Relaxed structures from a DFT study of Al-Nb divacancy in Al3Nb (I4/mmm)

They can include metastable forms and reference structures, such as a clean host or a free molecule. Learned potentials proposed many of the starting structures, and made any amorphous part.

A periodic cell (Al80Nb26), relaxed in r2SCAN:
106
Lattice="0 -11.5036 0 -11.5036 0 0 5.7518 -5.7518 -12.8679" pbc="T T T"
Nb -5.749 -13.414 -12.857
Al -3.833 -11.504 -12.86
Nb -5.752 -9.585 -12.859
Nb -1.924 -9.589 -12.857
Nb 1.916 -9.585 -12.863
Nb 5.751 -5.751 -12.863
Al -5.754 -15.336 -10.723
Al -1.915 -15.334 -10.72
Al 1.912 -15.336 -10.733
Al -3.839 -13.422 -10.712
Al -0.004 -13.423 -10.72
Al 3.838 -13.424 -10.723
Al -5.754 -11.498 -10.713
Al -1.915 -11.499 -10.712
Al 1.912 -11.498 -10.723
Al -3.839 -9.584 -10.713
Al -0.002 -9.584 -10.723
Al 3.837 -9.582 -10.726
Al -5.755 -7.671 -10.726
Al -1.914 -7.672 -10.723
Al 1.913 -7.671 -10.734
Al -3.84 -5.746 -10.723
Al -0.002 -5.747 -10.733
Al 3.836 -5.747 -10.734
Nb -3.836 -15.336 -8.583
Nb -0.001 -15.337 -8.588
Nb 3.828 -15.34 -8.59
Al 1.917 -13.417 -8.573
Nb -7.668 -11.496 -8.568
Nb -0.001 -11.502 -8.583
Al 1.911 -9.584 -8.568
Nb -7.664 -7.674 -8.571
Nb -3.842 -7.67 -8.568
Nb 0.002 -7.662 -8.59
Al -1.921 -5.751 -8.573
Al 1.918 -5.753 -8.586
Al -5.753 -5.745 -8.568
Al -5.754 -13.42 -8.543
Al -1.927 -13.411 -8.537
Nb -3.845 -11.493 -8.537
Al -5.75 -9.588 -8.485
Al -1.918 -9.584 -8.543
Al -7.684 -13.423 -6.42
Al -3.837 -13.4 -6.355
Al -0.003 -13.415 -6.425
Al -5.741 -11.538 -6.4
Al -1.938 -11.501 -6.355
Al 1.915 -11.51 -6.419
Al -7.693 -9.592 -6.445
Al -3.8 -9.597 -6.399
Al 0.002 -9.586 -6.436
Al -1.915 -7.654 -6.42
Al 1.919 -7.66 -6.425
Al -5.745 -7.645 -6.445
Al -7.677 -5.753 -6.425
Al 0.001 -5.75 -6.436
Al -3.828 -5.749 -6.419
Al -5.752 -3.836 -6.436
Al -1.923 -3.831 -6.425
Al 1.916 -3.835 -6.436
Nb -9.581 -13.409 -4.289
Al -0.022 -11.502 -4.289
Al -7.539 -11.412 -4.289
Nb -9.574 -9.587 -4.289
Nb -1.862 -9.535 -4.289
Al -7.569 -7.769 -4.289
Al -3.926 -7.799 -4.289
Al 0.007 -7.659 -4.289
Nb -9.571 -5.767 -4.289
Nb -5.75 -5.763 -4.289
Nb -1.929 -5.756 -4.289
Al -7.679 -3.841 -4.289
Al -3.836 -3.812 -4.29
Al 0.006 -3.84 -4.289
Nb -5.802 -1.972 -4.289
Nb -1.887 -1.947 -4.289
Al -9.588 -11.51 -2.159
Al -5.74 -11.538 -2.179
Al -1.938 -11.501 -2.223
Al -3.8 -9.598 -2.179
Al -9.585 -7.66 -2.153
Al -1.914 -7.654 -2.159
Al -7.677 -5.753 -2.154
Al -3.828 -5.75 -2.159
Al -1.923 -3.831 -2.153
Al -7.684 -1.92 -2.159
Al -3.837 -1.896 -2.223
Al -0.003 -1.912 -2.153
Al -7.693 -9.593 -2.133
Al 0.002 -9.586 -2.143
Al -5.745 -7.645 -2.133
Al 0.001 -5.75 -2.143
Al -9.588 -3.835 -2.143
Al -5.752 -3.836 -2.143
Al -5.749 -9.588 -0.094
Nb -7.668 -11.496 -0.01
Nb -3.844 -11.494 -0.042
Al -9.592 -9.585 -0.011
Al -1.918 -9.584 -0.036
Nb -7.664 -7.674 -0.008
Nb -3.841 -7.67 -0.01
Al -1.921 -5.751 -0.005
Al -5.753 -5.746 -0.011
Al -9.587 -1.914 -0.005
Al -5.754 -1.916 -0.036
Al -1.927 -1.907 -0.042

A periodic cell (Al80Nb26), relaxed in r2SCAN:
106
Lattice="0 -11.5036 0 -11.5036 0 0 5.7518 -5.7518 -12.8679" pbc="T T T"
Al -3.836 -15.341 -12.866
Nb -5.747 -13.414 -12.854
Nb -1.925 -13.414 -12.854
Al 0.002 -11.503 -12.866
Al 3.829 -11.503 -12.866
Nb -5.747 -9.592 -12.854
Nb -1.925 -9.592 -12.854
Al -3.836 -7.665 -12.866
Al -3.836 -11.503 -12.807
Al -5.763 -15.338 -10.714
Al -1.909 -15.338 -10.714
Al 1.916 -15.336 -10.729
Al -3.836 -13.449 -10.735
Al -0.001 -13.43 -10.714
Al 3.832 -13.43 -10.714
Al -5.782 -11.503 -10.736
Al -1.89 -11.503 -10.736
Al 1.916 -11.503 -10.734
Al -3.836 -9.557 -10.735
Al -0.001 -9.576 -10.714
Al 3.832 -9.576 -10.714
Al -5.763 -7.668 -10.714
Al -1.909 -7.668 -10.714
Al 1.916 -7.67 -10.729
Al -3.836 -5.751 -10.734
Al -0.003 -5.751 -10.729
Al 3.835 -5.751 -10.729
Nb -7.66 -15.327 -8.582
Nb -3.836 -15.334 -8.58
Nb -0.012 -15.327 -8.582
Al 1.916 -13.426 -8.574
Nb -7.666 -11.503 -8.581
Nb -0.005 -11.503 -8.581
Al 1.916 -9.581 -8.574
Nb -7.66 -7.679 -8.582
Nb -3.836 -7.673 -8.581
Nb -0.012 -7.679 -8.582
Al -5.758 -5.751 -8.574
Al -1.913 -5.752 -8.574
Al 1.916 -5.751 -8.584
Al -5.655 -13.322 -8.541
Al -2.017 -13.322 -8.541
Al -5.655 -9.684 -8.541
Al -2.017 -9.684 -8.541
Al -7.668 -13.424 -6.44
Al -0.003 -13.424 -6.44
Al 1.916 -11.503 -6.419
Al -7.668 -9.582 -6.44
Al -0.003 -9.582 -6.44
Al -5.757 -7.67 -6.44
Al -1.915 -7.67 -6.44
Al 1.916 -7.672 -6.437
Al -7.667 -5.751 -6.437
Al -3.836 -5.751 -6.419
Al -0.004 -5.751 -6.437
Al -5.757 -3.832 -6.439
Al -1.915 -3.832 -6.44
Al 1.916 -3.831 -6.437
Al -3.836 -13.433 -6.347
Al -5.765 -11.503 -6.347
Al -1.906 -11.503 -6.347
Al -3.836 -9.573 -6.347
Al -7.647 -11.503 -4.291
Al -0.024 -11.503 -4.291
Nb -5.772 -9.567 -4.304
Nb -1.899 -9.567 -4.304
Nb 1.916 -9.588 -4.284
Al -7.666 -7.673 -4.293
Al -3.836 -7.692 -4.291
Al -0.005 -7.673 -4.293
Nb -5.751 -5.751 -4.284
Nb -1.92 -5.752 -4.284
Nb 1.916 -5.752 -4.289
Al -7.666 -3.83 -4.293
Al -3.836 -3.811 -4.291
Al -0.005 -3.83 -4.293
Nb -5.772 -1.936 -4.304
Nb -1.899 -1.936 -4.304
Nb 1.916 -1.915 -4.284
Al -5.726 -11.503 -2.2
Al -1.946 -11.503 -2.2
Al -7.671 -9.593 -2.151
Al -3.836 -9.613 -2.2
Al -0.001 -9.593 -2.152
Al -5.746 -7.668 -2.151
Al -1.926 -7.668 -2.151
Al -5.746 -3.834 -2.152
Al -1.926 -3.834 -2.151
Al -7.671 -1.91 -2.151
Al -3.836 -1.89 -2.2
Al -0.001 -1.91 -2.151
Al -9.588 -11.503 -2.149
Al -9.588 -7.667 -2.147
Al -7.672 -5.751 -2.147
Al -3.836 -5.751 -2.149
Al 0.001 -5.751 -2.147
Al -9.588 -3.836 -2.147
Nb -7.67 -11.503 -0.006
Nb -3.836 -11.503 -0.016
Nb -0.003 -11.503 -0.006
Al -5.751 -9.588 -0.031
Al -1.921 -9.588 -0.032
Nb -3.836 -7.67 -0.006
Nb -3.836 -3.833 -0.006
Al -5.751 -1.915 -0.032
Al -1.921 -1.915 -0.031

A periodic cell (Al80Nb26), relaxed in r2SCAN:
106
Lattice="0 -11.5036 0 -11.5036 0 0 5.7518 -5.7518 -12.8679" pbc="T T T"
Al -3.836 -15.342 -12.864
Nb -5.743 -13.414 -12.854
Nb -1.925 -13.416 -12.862
Al 0.005 -11.503 -12.863
Al 3.832 -11.503 -12.863
Nb -5.743 -9.593 -12.854
Nb -1.925 -9.591 -12.862
Al -3.836 -7.665 -12.864
Nb -5.752 -5.752 -12.864
Nb 1.916 -5.751 -12.862
Al -3.832 -11.503 -12.807
Al -5.753 -15.337 -10.706
Al -1.905 -15.329 -10.705
Al 1.919 -15.339 -10.72
Al -3.827 -13.443 -10.736
Al 0.01 -13.427 -10.717
Al 3.838 -13.43 -10.71
Al -5.777 -11.503 -10.736
Al -1.872 -11.503 -10.74
Al 1.925 -11.503 -10.737
Al -3.827 -9.564 -10.736
Al 0.01 -9.58 -10.717
Al 3.838 -9.577 -10.71
Al -5.753 -7.67 -10.706
Al -1.905 -7.677 -10.705
Al 1.919 -7.668 -10.72
Al -3.827 -5.752 -10.73
Al -0.004 -5.752 -10.72
Al 3.841 -5.752 -10.716
Nb 0.062 -11.503 -8.656
Nb -7.653 -15.327 -8.575
Nb -3.822 -15.317 -8.576
Nb -0.015 -15.324 -8.586
Al 1.923 -13.43 -8.569
Al -5.644 -13.32 -8.557
Nb -7.654 -11.504 -8.58
Al -5.644 -9.687 -8.557
Al 1.923 -9.577 -8.569
Nb -7.653 -7.68 -8.575
Nb -3.822 -7.69 -8.576
Nb -0.015 -7.683 -8.586
Al -5.745 -5.752 -8.563
Al -1.912 -5.752 -8.57
Al 1.915 -5.752 -8.566
Al -1.993 -13.252 -8.511
Al -1.993 -9.754 -8.511
Al -0.126 -13.299 -6.465
Al -0.126 -9.708 -6.465
Al -7.673 -13.422 -6.442
Al -3.783 -13.416 -6.386
Al -5.771 -11.503 -6.408
Al 1.892 -11.503 -6.439
Al -7.673 -9.584 -6.442
Al -3.783 -9.591 -6.386
Al -5.746 -7.684 -6.44
Al -1.902 -7.691 -6.444
Al 1.875 -7.711 -6.439
Al -7.682 -5.752 -6.435
Al -3.824 -5.752 -6.42
Al -0.006 -5.752 -6.442
Al -5.746 -3.82 -6.44
Al -1.902 -3.812 -6.444
Al 1.875 -3.792 -6.439
Al -3.774 -11.503 -4.422
Nb -5.751 -13.41 -4.292
Nb 1.904 -13.412 -4.285
Al -7.681 -11.503 -4.307
Al -0.064 -11.503 -4.348
Nb -5.751 -9.596 -4.292
Nb 1.904 -9.595 -4.285
Nb -1.931 -9.548 -4.258
Al -7.676 -7.678 -4.304
Al -3.843 -7.66 -4.29
Al -0.003 -7.674 -4.308
Nb -5.763 -5.752 -4.285
Nb -1.915 -5.752 -4.285
Nb 1.913 -5.752 -4.292
Al -7.676 -3.825 -4.304
Al -3.843 -3.843 -4.29
Al -0.003 -3.829 -4.308
Nb -1.931 -1.955 -4.258
Al -9.601 -11.503 -2.154
Al -1.928 -11.503 -2.155
Al -0.008 -9.592 -2.152
Al -9.591 -7.67 -2.15
Al -7.678 -5.752 -2.151
Al -9.591 -3.833 -2.15
Al -0.008 -1.911 -2.152
Al -5.744 -11.503 -2.147
Al -7.677 -9.596 -2.148
Al -3.831 -9.591 -2.148
Al -5.752 -7.668 -2.146
Al -1.923 -7.667 -2.145
Al -3.835 -5.752 -2.143
Al 0.003 -5.752 -2.15
Al -5.752 -3.835 -2.146
Al -1.923 -3.836 -2.145
Al -7.677 -1.907 -2.148
Al -3.831 -1.912 -2.148
Nb -7.669 -11.503 -0.004
Al -5.754 -9.584 0.001
Al -1.913 -9.586 -0.003
Nb -3.832 -7.672 -0.007
Nb -3.832 -3.831 -0.007
Al -5.754 -1.919 0.001
Al -1.913 -1.917 -0.004

A periodic cell (Al80Nb26), relaxed in r2SCAN:
106
Lattice="0 -11.5036 0 -11.5036 0 0 5.7518 -5.7518 -12.8679" pbc="T T T"
Nb -1.915 -13.422 -12.863
Al -3.834 -11.503 -12.859
Nb 5.75 -9.584 -12.863
Nb -5.744 -13.413 -12.846
Nb -1.925 -9.593 -12.846
Al -5.755 -15.335 -10.724
Al -1.915 -15.335 -10.723
Al 1.916 -15.339 -10.738
Al -3.833 -13.419 -10.709
Al -0.002 -13.423 -10.724
Al 3.838 -13.423 -10.724
Al -5.75 -11.502 -10.709
Al -1.918 -11.504 -10.709
Al 1.917 -11.503 -10.724
Al -3.836 -9.587 -10.709
Al -0.003 -9.583 -10.724
Al 3.837 -9.583 -10.724
Al -5.754 -7.671 -10.724
Al -1.914 -7.672 -10.724
Al 1.919 -7.667 -10.739
Al -3.834 -5.751 -10.724
Al 0.001 -5.75 -10.738
Al 3.833 -5.753 -10.739
Nb -3.828 -15.328 -8.562
Nb -0.001 -15.336 -8.585
Nb 3.827 -15.345 -8.602
Al -5.759 -13.427 -8.551
Al 1.922 -13.419 -8.565
Nb -7.66 -11.496 -8.562
Nb -0.009 -11.51 -8.562
Al -1.91 -9.579 -8.551
Al 1.913 -9.587 -8.565
Nb -3.841 -7.678 -8.562
Nb 0.008 -7.661 -8.602
Nb 3.836 -7.67 -8.585
Al -1.919 -5.756 -8.565
Al 1.917 -5.751 -8.589
Al -5.75 -5.747 -8.565
Al -1.917 -13.421 -8.518
Nb -3.834 -11.503 -8.526
Al -5.752 -9.585 -8.52
Al -7.689 -13.436 -6.437
Al -3.842 -13.439 -6.402
Al 0.029 -13.432 -6.443
Al -5.771 -11.511 -6.403
Al -1.898 -11.495 -6.402
Al 1.917 -11.503 -6.406
Al -7.697 -9.574 -6.443
Al -3.826 -9.566 -6.403
Al 0.02 -9.57 -6.437
Al 1.92 -7.655 -6.43
Al -5.764 -7.64 -6.443
Al -1.901 -7.648 -6.437
Al -7.683 -5.753 -6.43
Al -3.834 -5.752 -6.407
Al 0.014 -5.749 -6.43
Al -5.768 -3.854 -6.437
Al -1.905 -3.862 -6.443
Al 1.915 -3.848 -6.43
Nb 1.909 -13.413 -4.29
Al -0.091 -11.589 -4.289
Nb -3.836 -11.502 -4.29
Al -7.576 -11.415 -4.29
Nb -9.578 -9.593 -4.29
Nb -1.838 -9.507 -4.29
Al -7.586 -7.752 -4.29
Al -3.923 -7.761 -4.289
Al 0.029 -7.64 -4.29
Nb -5.745 -5.759 -4.29
Nb 1.917 -5.751 -4.29
Nb -1.924 -5.743 -4.29
Al -7.698 -3.862 -4.289
Al -0.083 -3.751 -4.29
Al -3.747 -3.743 -4.291
Nb -5.83 -1.996 -4.29
Al -9.586 -11.503 -2.173
Al -5.771 -11.511 -2.177
Al -1.899 -11.495 -2.178
Al -3.827 -9.567 -2.177
Al -3.834 -5.751 -2.173
Al -3.842 -1.935 -2.178
Al -7.697 -9.574 -2.136
Al 0.021 -9.57 -2.143
Al -9.584 -7.655 -2.15
Al -5.764 -7.64 -2.136
Al -1.901 -7.648 -2.143
Al -7.683 -5.753 -2.15
Al 0.014 -5.749 -2.15
Al -5.767 -3.854 -2.143
Al -1.905 -3.862 -2.136
Al -9.588 -3.848 -2.15
Al -7.689 -1.933 -2.143
Al 0.028 -1.929 -2.137
Nb -3.834 -11.503 -0.053
Al -5.752 -9.585 -0.06
Al -1.917 -1.917 -0.062
Nb -7.66 -11.497 -0.017
Nb -0.009 -11.51 -0.017
Al -9.591 -9.587 -0.015
Al -1.91 -9.579 -0.029
Nb -3.841 -7.678 -0.017
Al -1.918 -5.756 -0.014
Al -5.75 -5.746 -0.015
Nb -3.828 -3.825 -0.018
Al -9.581 -1.915 -0.015
Al -5.759 -1.924 -0.029

A periodic cell (Al80Nb26), relaxed in r2SCAN:
106
Lattice="0 -11.5036 0 -11.5036 0 0 5.7518 -5.7518 -12.8679" pbc="T T T"
Nb -1.927 -13.414 -12.853
Al -0.001 -11.504 -12.851
Nb -5.751 -9.588 -12.862
Nb -1.924 -9.59 -12.855
Al -3.839 -7.662 -12.859
Al -3.84 -11.503 -12.814
Al -5.766 -15.343 -10.717
Al -1.916 -15.346 -10.71
Al 1.921 -15.335 -10.723
Al -3.833 -13.451 -10.73
Al -0.021 -13.441 -10.71
Al 3.836 -13.431 -10.71
Al -5.771 -11.5 -10.734
Al -1.906 -11.505 -10.731
Al 1.923 -11.501 -10.717
Al -3.835 -9.554 -10.728
Al -0.012 -9.571 -10.707
Al 3.835 -9.577 -10.711
Al -5.768 -7.665 -10.721
Al -1.915 -7.661 -10.716
Al 1.922 -7.675 -10.724
Al -3.839 -5.749 -10.738
Al 0 -5.749 -10.724
Al 3.829 -5.748 -10.727
Nb -7.661 -15.331 -8.582
Nb -0.001 -15.336 -8.591
Al -5.658 -13.351 -8.584
Al 1.927 -13.436 -8.563
Nb -7.648 -11.507 -8.576
Nb -0.015 -11.52 -8.554
Al -5.664 -9.653 -8.58
Al 1.923 -9.579 -8.557
Nb -0.006 -7.67 -8.58
Nb 3.839 -7.673 -8.588
Nb -3.852 -7.638 -8.592
Al -5.766 -5.755 -8.583
Al -1.91 -5.751 -8.573
Al 1.915 -5.754 -8.579
Nb -3.851 -3.863 -8.593
Al -2.032 -13.356 -8.523
Al -2.014 -9.635 -8.514
Al -7.656 -9.578 -6.454
Al -1.918 -7.691 -6.461
Al -1.913 -3.851 -6.469
Al -3.837 -13.459 -6.424
Al -7.655 -13.428 -6.439
Al 0.019 -13.441 -6.434
Al -5.731 -11.503 -6.405
Nb -1.949 -11.474 -6.433
Al 1.933 -11.508 -6.398
Al -3.864 -9.558 -6.433
Al 0.036 -9.585 -6.444
Al -5.756 -7.666 -6.434
Al 1.921 -7.668 -6.425
Al -7.668 -5.754 -6.434
Al -3.843 -5.766 -6.413
Al 0.007 -5.767 -6.428
Al -5.754 -3.839 -6.442
Al 1.921 -3.839 -6.434
Al -3.787 -11.406 -4.353
Nb -5.751 -13.416 -4.287
Nb -1.902 -13.406 -4.314
Al -7.671 -11.512 -4.294
Al -0.066 -11.388 -4.344
Nb -9.558 -9.571 -4.275
Nb -5.784 -9.569 -4.275
Al -3.769 -7.757 -4.287
Al -0.071 -7.764 -4.284
Al -7.667 -7.655 -4.284
Nb -5.748 -5.757 -4.279
Nb -1.915 -5.774 -4.291
Nb 1.91 -5.76 -4.285
Al -7.668 -3.833 -4.288
Al -3.843 -3.841 -4.31
Al 0.015 -3.845 -4.304
Nb -9.589 -1.917 -4.276
Al -9.579 -11.505 -2.157
Al -5.761 -11.506 -2.152
Al -9.582 -7.655 -2.15
Al -3.845 -5.753 -2.156
Al 0.01 -5.754 -2.157
Al -3.851 -1.906 -2.161
Al 0.02 -1.897 -2.158
Al -1.917 -11.515 -2.136
Al -7.672 -9.583 -2.13
Al -3.867 -9.586 -2.14
Al 0.029 -9.588 -2.138
Al -5.757 -7.653 -2.147
Al -1.921 -7.651 -2.134
Al -7.674 -5.747 -2.141
Al -9.59 -3.839 -2.144
Al -5.747 -3.84 -2.143
Al -1.92 -3.841 -2.15
Al -7.673 -1.918 -2.143
Al -1.918 -9.582 -0.053
Nb -3.832 -11.497 -0.013
Nb -0.007 -11.495 -0.015
Al -9.583 -9.59 0
Al -5.76 -9.583 -0.008
Nb -3.834 -7.67 -0.005
Nb -0.001 -7.669 0
Al -1.92 -5.75 0
Nb -3.834 -3.835 0
Al -5.752 -1.917 0
Al -1.917 -1.917 -0.017
Nb -7.667 -0.003 0

A periodic cell (Al80Nb26), relaxed in r2SCAN:
106
Lattice="0 -11.5036 0 -11.5036 0 0 5.7518 -5.7518 -12.8679" pbc="T T T"
Al -3.827 -15.343 -12.865
Al -0.001 -15.333 -12.858
Al 3.856 -15.332 -12.856
Al 0.007 -7.659 -12.866
Al 3.846 -7.66 -12.863
Nb -5.736 -5.756 -12.866
Nb -5.721 -13.397 -12.833
Nb -1.926 -13.403 -12.849
Al -3.821 -11.429 -12.756
Al -3.826 -7.718 -12.816
Al -1.893 -11.421 -10.75
Al -5.744 -15.341 -10.713
Al -1.903 -15.34 -10.717
Al 1.927 -15.344 -10.727
Al -3.82 -13.425 -10.71
Al -0.001 -13.406 -10.723
Al 3.859 -13.4 -10.712
Al 1.923 -11.489 -10.734
Al -5.716 -11.413 -10.724
Al 0.007 -9.558 -10.728
Al 3.85 -9.562 -10.719
Al -5.636 -7.771 -10.706
Al -2.013 -7.776 -10.707
Al 1.926 -7.657 -10.724
Al -3.822 -5.769 -10.72
Al -0.027 -5.781 -10.729
Al 3.879 -5.781 -10.723
Nb -3.819 -15.337 -8.58
Nb 0.012 -15.34 -8.589
Nb 3.834 -15.337 -8.579
Al -5.749 -13.416 -8.579
Al -1.88 -13.402 -8.552
Al 1.922 -13.423 -8.581
Nb -7.669 -11.487 -8.577
Nb 0.048 -11.488 -8.638
Al -3.77 -11.441 -8.579
Al -1.888 -9.555 -8.58
Al 1.923 -9.562 -8.571
Al -5.733 -9.549 -8.605
Nb -7.671 -7.656 -8.569
Nb 0.016 -7.652 -8.579
Al -5.755 -5.746 -8.577
Al -1.894 -5.745 -8.588
Al 1.924 -5.744 -8.579
Nb -3.82 -7.619 -8.519
Al -0.102 -13.305 -6.452
Al -0.109 -9.68 -6.452
Al -7.673 -13.412 -6.444
Al -3.745 -13.384 -6.434
Al -5.757 -11.489 -6.448
Al 1.898 -11.49 -6.438
Al -7.672 -9.571 -6.441
Al -3.753 -9.56 -6.408
Al -5.738 -7.669 -6.435
Al -1.89 -7.66 -6.43
Al 1.887 -7.695 -6.429
Al -7.676 -5.741 -6.43
Al -3.821 -5.745 -6.423
Al 0.011 -5.742 -6.433
Al -5.732 -3.809 -6.446
Al -1.894 -3.819 -6.438
Al 1.887 -3.79 -6.435
Al -3.76 -11.489 -4.403
Nb -5.729 -13.389 -4.325
Nb 1.912 -13.404 -4.291
Al -7.675 -11.495 -4.293
Al -0.051 -11.494 -4.344
Nb -5.735 -9.594 -4.308
Nb 1.913 -9.584 -4.28
Nb -1.918 -9.537 -4.255
Al -7.665 -7.669 -4.3
Al 0.009 -7.661 -4.292
Al -3.832 -7.648 -4.277
Nb -9.579 -5.743 -4.289
Nb -5.753 -5.741 -4.286
Nb -1.904 -5.742 -4.281
Al -7.664 -3.812 -4.302
Al -3.831 -3.834 -4.287
Al 0.008 -3.822 -4.294
Nb -1.922 -1.942 -4.269
Al -5.735 -11.496 -2.155
Al -1.912 -11.496 -2.151
Al -5.743 -3.825 -2.151
Al -3.82 -1.901 -2.155
Al -9.592 -11.508 -2.145
Al -7.674 -9.59 -2.145
Al -3.821 -9.585 -2.145
Al 0.009 -9.584 -2.143
Al -9.58 -7.651 -2.135
Al -5.745 -7.661 -2.145
Al -1.909 -7.659 -2.138
Al -7.669 -5.737 -2.145
Al -3.826 -5.742 -2.145
Al 0.015 -5.736 -2.135
Al -9.58 -3.829 -2.139
Al -1.911 -3.827 -2.145
Al -7.667 -1.907 -2.147
Al 0.003 -1.914 -2.145
Nb -3.827 -11.495 -0.001
Nb -3.825 -7.669 -0.004
Al -5.732 -5.748 -0.013
Al -1.918 -5.747 -0.003
Nb -7.621 -3.834 -0.034
Nb -3.826 -3.82 -0.008
Nb -0.026 -3.838 -0.02
Nb -7.668 -0.004 -0.009

A periodic cell (Al80Nb26), relaxed in r2SCAN:
106
Lattice="0 -11.5036 0 -11.5036 0 0 5.7518 -5.7518 -12.8679" pbc="T T T"
Nb -5.75 -13.416 -12.857
Nb -1.92 -13.416 -12.857
Al -3.835 -11.505 -12.864
Nb -5.749 -9.584 -12.858
Nb -1.921 -9.584 -12.858
Nb 1.917 -9.587 -12.866
Al -5.753 -15.336 -10.719
Al -1.917 -15.336 -10.719
Al 1.917 -15.335 -10.721
Al -3.835 -13.418 -10.714
Al -0.006 -13.422 -10.719
Al 3.839 -13.422 -10.719
Al -5.753 -11.499 -10.717
Al -1.917 -11.499 -10.717
Al 1.917 -11.495 -10.72
Al -3.835 -9.583 -10.726
Al -0.001 -9.584 -10.728
Al 3.834 -9.584 -10.728
Al -5.758 -7.67 -10.728
Al -1.912 -7.67 -10.728
Al 1.917 -7.666 -10.733
Al -3.835 -5.743 -10.727
Al -0.001 -5.747 -10.73
Al 3.834 -5.747 -10.73
Nb 0.003 -15.336 -8.589
Nb 3.831 -15.336 -8.589
Al 1.917 -13.412 -8.566
Nb -7.663 -11.497 -8.567
Nb -0.007 -11.497 -8.567
Al 1.917 -9.582 -8.557
Nb -3.835 -7.683 -8.552
Nb 0.002 -7.664 -8.591
Nb 3.832 -7.664 -8.59
Al -5.754 -5.751 -8.564
Al -1.916 -5.751 -8.564
Al 1.917 -5.753 -8.583
Nb -3.835 -3.835 -8.581
Al -5.748 -13.421 -8.548
Al -1.922 -13.421 -8.548
Nb -3.835 -11.494 -8.546
Al -5.764 -9.582 -8.541
Al -1.906 -9.582 -8.54
Al -7.702 -9.576 -6.458
Al -3.835 -9.555 -6.49
Al 0.031 -9.576 -6.459
Al -7.672 -13.425 -6.414
Al -3.835 -13.429 -6.377
Al 0.002 -13.425 -6.414
Al -5.754 -11.511 -6.414
Al -1.916 -11.511 -6.415
Al 1.916 -11.515 -6.405
Al 1.917 -7.658 -6.414
Al -5.776 -7.635 -6.443
Al -1.894 -7.635 -6.443
Al -7.684 -5.754 -6.424
Al -3.835 -5.771 -6.406
Al 0.014 -5.754 -6.424
Al -5.754 -3.846 -6.439
Al -1.916 -3.846 -6.439
Al 1.917 -3.836 -6.431
Nb 1.917 -13.399 -4.29
Al -7.565 -11.401 -4.29
Al -0.106 -11.401 -4.29
Nb -3.834 -11.141 -4.289
Nb 1.916 -9.595 -4.29
Al -3.835 -7.952 -4.29
Al -7.561 -7.791 -4.29
Al -0.109 -7.79 -4.29
Nb -5.747 -5.785 -4.29
Nb -1.923 -5.785 -4.29
Nb 1.917 -5.791 -4.29
Al -7.682 -3.85 -4.289
Al -3.835 -3.872 -4.291
Al 0.012 -3.851 -4.289
Nb -5.761 -1.944 -4.289
Nb -1.909 -1.945 -4.289
Al -9.587 -11.515 -2.174
Al -5.754 -11.512 -2.165
Al -1.916 -11.512 -2.164
Al -9.587 -7.658 -2.165
Al -7.684 -5.754 -2.155
Al -3.835 -5.771 -2.173
Al 0.014 -5.754 -2.155
Al -7.672 -1.922 -2.165
Al -3.835 -1.927 -2.203
Al 0.002 -1.922 -2.165
Al -7.702 -9.576 -2.121
Al -3.836 -9.555 -2.088
Al 0.032 -9.576 -2.12
Al -5.776 -7.635 -2.136
Al -1.894 -7.635 -2.136
Al -9.587 -3.836 -2.148
Al -5.754 -3.846 -2.14
Al -1.916 -3.846 -2.14
Nb -7.663 -11.497 -0.012
Nb -3.835 -11.494 -0.033
Nb -0.007 -11.497 -0.012
Al -9.587 -9.582 -0.021
Al -5.764 -9.582 -0.038
Al -1.906 -9.582 -0.038
Nb -3.835 -7.683 -0.027
Al -5.754 -5.751 -0.015
Al -1.916 -5.751 -0.014
Al -9.587 -1.908 -0.012
Al -5.748 -1.917 -0.031
Al -1.922 -1.917 -0.03
